Relaxed point defects in AgYTe2 (P-421m)

Each is one defect in a periodic cell, named by the atoms that it adds and removes. Nearby atoms may have rearranged, and its site needn't be the most stable one. Unless it was free, the lattice is the bulk crystal's, which may come from another functional.

One interstitial H atom (Ag12HTe24Y12, charge +1), loosely relaxed in r2SCAN+rVV10:
49
Lattice="7.1132 7.1132 0 -7.1132 7.1132 0 0 0 13.8959" pbc="T T T"
Ag -7.087 7.134 0.017
Ag 3.509 10.638 0.093
H 0.563 6.023 0.609
Y -3.545 7.127 0.925
Y 3.677 7.132 0.963
Te -1.398 2.143 1.349
Te -1.487 9.307 1.347
Te 1.585 4.846 1.426
Te 1.441 12.147 1.383
Te -2.088 5.659 3.272
Te 5.027 5.665 3.332
Te 2.122 8.528 3.272
Te -4.994 8.597 3.288
Y 0.036 10.657 3.741
Y -0.055 3.514 3.829
Ag -3.555 3.562 4.647
Ag 0.005 7.113 4.626
Ag 3.553 3.571 4.661
Ag -7.074 7.143 4.666
Y -3.544 7.114 5.541
Y 3.532 7.09 5.564
Te -1.476 2.081 6.035
Te 1.426 5 5.991
Te -1.432 9.219 5.97
Te 1.452 12.118 5.985
Te 4.993 5.649 7.941
Te -2.089 5.663 7.91
Te -4.966 8.563 7.927
Te 2.113 8.555 7.932
Y 0.021 3.549 8.363
Y -0.001 10.654 8.358
Ag -3.558 3.571 9.249
Ag -7.093 7.112 9.228
Ag 3.554 3.559 9.29
Ag 0 7.123 9.264
Y -3.527 7.09 10.153
Y 3.534 7.101 10.171
Te -1.458 2.088 10.584
Te 1.429 5.005 10.633
Te -1.43 9.22 10.646
Te 1.456 12.117 10.592
Te 5.032 5.708 12.545
Te -4.978 8.523 12.531
Te -2.148 5.586 12.568
Te 2.138 8.521 12.621
Y -0.003 3.463 12.899
Y 0.062 10.74 12.981
Ag -0.332 7.475 13.474
Ag -3.473 10.642 13.727

One interstitial H atom (Ag12HTe24Y12, charge -1), loosely relaxed in r2SCAN+rVV10:
49
Lattice="7.1132 7.1132 0 -7.1132 7.1132 0 0 0 13.8959" pbc="T T T"
Ag 7.028 7.055 0.065
Y -3.95 7.227 0.909
Y 3.561 7.161 0.928
H -5.847 7.72 1.057
Te 1.466 5.016 1.329
Te -1.512 9.17 1.289
Te -1.49 2.202 1.379
Te 1.565 11.824 1.379
Te -2.141 5.759 3.228
Te 5.068 5.688 3.262
Te 2.131 8.48 3.367
Te -4.959 8.698 3.453
Y -0.036 3.648 3.71
Y -0.024 10.573 3.658
Ag 0.018 0.079 4.621
Ag -3.542 3.629 4.588
Ag -0.049 7.106 4.625
Ag 3.624 3.679 4.717
Y -3.54 7.1 5.556
Y 3.624 7.071 5.564
Te 1.414 12.118 5.9
Te -1.457 2.161 5.955
Te 1.435 5.039 6.005
Te -1.418 9.228 6.013
Te -2.087 5.683 7.925
Te -4.982 8.559 7.924
Te 2.204 8.579 7.909
Te 5.051 5.655 7.95
Y 0.014 3.548 8.341
Y 0.094 10.676 8.33
Ag 0.062 7.157 9.224
Ag -3.539 3.604 9.278
Ag 3.535 3.553 9.293
Ag -7.075 7.146 9.282
Y -3.509 7.124 10.214
Y 3.586 7.095 10.174
Te -1.443 2.127 10.601
Te 1.417 5.048 10.585
Te -1.37 9.243 10.554
Te 1.46 12.129 10.624
Te -4.934 8.764 12.312
Te 2.13 8.516 12.511
Te -2.164 5.712 12.62
Te 5.057 5.694 12.581
Y -0.022 3.594 12.982
Y 0.026 10.626 13.005
Ag 3.615 10.59 13.837
Ag 3.561 3.595 13.865
Ag 0.025 7.101 13.871
